Relaxed surfaces of TaIrNi4AuTe2 (C2/m)

Miller indices refer to the conventional cell with roughly a = 20.9 Å, b = 3.8 Å, c = 7.6 Å, beta = 102.3°. A slab's termination, or an adsorbate's site, needn't be the most stable one. Unless it was free, the lattice is the bulk crystal's, which may come from another functional.

A (100) slab (4 Au, 4 Ir, 16 Ni, 4 Ta and 8 Te atoms), relaxed in r2SCAN:
36
Lattice="3.8293 0 0 0 7.7135 0 0 0 32.5234" pbc="T T F"
Te 1.915 0.769 7.622
Te 1.915 4.968 7.619
Au 0 2.869 7.658
Ni 0 0.86 9.411
Ni 0 4.879 9.404
Ni 1.915 6.725 9.431
Ni 1.915 2.868 9.458
Ir 1.915 0.948 11.214
Ta 0 2.866 11.222
Ir 1.915 4.791 11.2
Ta 0 6.726 11.213
Ni 0 0.907 13.027
Ni 1.915 2.884 13.013
Ni 0 4.816 13.001
Ni 1.915 6.711 12.958
Te 1.915 0.744 14.732
Te 1.915 4.964 14.721
Au 0 2.884 14.977
Au 1.915 0.403 17.547
Te 0 2.543 17.792
Te 0 6.037 17.802
Ni 0 0.403 19.51
Ni 1.915 2.38 19.496
Ni 1.915 6.184 19.522
Ni 0 4.29 19.565
Ta 1.915 0.421 21.301
Ir 0 2.339 21.31
Ta 1.915 4.274 21.31
Ir 0 6.209 21.323
Ni 0 0.419 23.066
Ni 1.915 2.427 23.112
Ni 0 4.276 23.092
Ni 1.915 6.121 23.119
Au 1.915 0.418 24.865
Te 0 2.518 24.902
Te 0 6.033 24.905
